Relaxed structures from a DFT study of N on O's site in TiO2 (I41/amd)

They can include metastable forms, forms that only their symmetry keeps from distorting, and reference structures, such as a clean host or a free molecule. Many lattices were held, and may come from another functional. Learned potentials proposed many of the starting structures, and made any amorphous part.

A supercell with the defect (1 N, 107 O and 54 Ti atoms, net moment 1 μB), relaxed in HSE06:
162
Lattice="-3.7775 7.5551 9.5809 -7.5551 3.7775 -9.5809 -13.2214 -1.8888 4.7904" pbc="T T T"
O -15.122 2.833 -6.414
O -11.379 2.833 -6.422
N -7.555 2.831 -6.305
Ti -13.245 2.837 -5.992
Ti -9.5 2.835 -5.959
Ti -5.609 2.834 -5.956
O -13.236 4.725 -5.568
O -9.418 4.716 -5.571
O -16.994 2.834 -4.015
O -13.215 2.836 -4.015
O -9.512 2.835 -3.984
O -5.597 2.834 -3.983
O -9.447 6.608 -4.014
Ti -16.997 4.719 -3.593
Ti -13.22 4.722 -3.594
Ti -9.443 4.719 -3.582
O -15.111 4.725 -3.171
O -11.338 4.743 -3.17
O -7.554 4.705 -3.174
O -16.952 0.942 -1.629
O -13.21 0.947 -1.617
O -9.44 0.941 -1.616
O -5.667 0.941 -1.616
O -1.888 0.947 -1.612
O -20.776 4.724 -1.617
O -17.001 4.709 -1.615
O -13.222 4.721 -1.614
O -9.443 4.728 -1.616
O -5.666 4.725 -1.615
O -13.223 8.496 -1.617
O -9.443 8.496 -1.617
Ti -15.089 0.947 -1.197
Ti -11.333 0.947 -1.198
Ti -3.774 0.944 -1.199
Ti -7.556 0.95 -1.194
Ti -18.892 4.725 -1.198
Ti -15.113 4.723 -1.195
Ti -11.34 4.728 -1.197
Ti -7.556 4.725 -1.193
Ti -11.335 8.51 -1.201
O -18.91 2.827 -0.78
O -15.098 2.834 -0.773
O -11.326 2.835 -0.78
O -7.553 2.836 -0.778
O -3.778 2.833 -0.78
O -18.885 6.607 -0.782
O -15.111 6.609 -0.78
O -11.332 6.615 -0.772
O -7.553 6.61 -0.778
O -11.332 10.387 -0.799
O -15.113 0.945 0.781
O -11.336 0.945 0.777
O -7.564 0.947 0.775
O -3.784 0.945 0.776
O -18.887 4.719 0.777
O -15.107 4.725 0.781
O -11.336 4.724 0.78
O -7.558 4.723 0.78
O -15.117 8.499 0.774
O -11.332 8.509 0.789
Ti -18.885 2.83 1.209
Ti -15.107 2.833 1.199
Ti -11.331 2.831 1.196
Ti -7.555 2.833 1.199
Ti -3.776 2.83 1.196
Ti -22.663 6.606 1.198
Ti -18.885 6.606 1.197
Ti -15.107 6.611 1.198
Ti -11.33 6.609 1.195
Ti -7.553 6.613 1.199
Ti -15.111 10.387 1.194
Ti -11.33 10.385 1.205
O -13.22 2.835 1.619
O -9.446 2.836 1.617
O -5.667 2.836 1.617
O -16.993 2.852 1.621
O -20.777 6.607 1.614
O -16.998 6.611 1.616
O -13.22 6.615 1.617
O -9.444 6.613 1.617
O -13.238 10.389 1.62
O -11.334 -0.945 3.175
O -15.106 2.826 3.178
O -11.332 2.831 3.174
O -7.557 2.835 3.173
O -3.777 2.821 3.175
O -18.887 6.605 3.17
O -15.108 6.618 3.175
O -11.332 6.604 3.174
O -7.556 6.62 3.177
Ti -13.223 -0.953 3.591
Ti -9.452 -0.944 3.59
Ti -16.993 2.834 3.594
Ti -13.219 2.829 3.595
Ti -9.446 2.832 3.594
Ti -5.668 2.835 3.592
Ti -1.888 2.838 3.592
Ti -20.777 6.612 3.591
Ti -16.999 6.611 3.592
Ti -13.218 6.607 3.593
Ti -9.446 6.607 3.595
Ti -5.665 6.612 3.594
O -13.217 0.941 4.017
O -9.444 0.945 4.012
O -16.993 4.721 4.011
O -13.221 4.722 4.011
O -9.443 4.723 4.012
O -5.664 4.722 4.01
O -20.773 8.498 4.006
O -17.009 8.498 4.01
O -13.196 8.505 4.01
O -9.467 8.504 4.011
O -13.223 -0.953 5.579
O -16.999 2.832 5.57
O -13.221 2.833 5.57
O -9.446 2.833 5.569
O -5.671 2.835 5.567
O -20.771 6.61 5.566
O -16.997 6.607 5.565
O -13.222 6.612 5.567
O -9.444 6.613 5.568
O -5.664 6.608 5.569
Ti -13.219 0.941 5.984
Ti -16.997 4.72 5.987
Ti -13.221 4.721 5.987
Ti -9.443 4.72 5.989
Ti -5.667 4.72 5.988
Ti -20.773 8.499 5.984
Ti -16.998 8.498 5.979
Ti -13.223 8.5 5.995
Ti -9.445 8.499 5.998
O -15.11 0.945 6.406
O -11.333 0.944 6.407
O -18.888 4.722 6.409
O -15.11 4.723 6.407
O -11.334 4.725 6.405
O -7.556 4.723 6.406
O -3.778 4.719 6.41
O -22.648 8.501 6.411
O -18.868 8.501 6.397
O -15.107 8.483 6.408
O -11.331 8.521 6.405
O -7.55 8.483 6.41
O -16.997 4.718 7.963
O -13.222 4.717 7.963
O -9.445 4.718 7.962
Ti -15.112 4.723 8.384
Ti -11.336 4.722 8.382
Ti -7.558 4.723 8.383
O -15.109 2.83 8.801
O -18.871 6.609 8.806
O -15.107 6.608 8.803
O -11.333 6.61 8.796
O -7.557 6.609 8.797
O -15.115 4.719 10.358
O -11.342 4.718 10.355
Ti -18.887 6.609 10.779
Ti -15.107 6.608 10.776
Ti -11.332 6.607 10.769
O -17 6.612 11.202
O -13.23 6.611 11.194
O -9.464 6.612 11.182
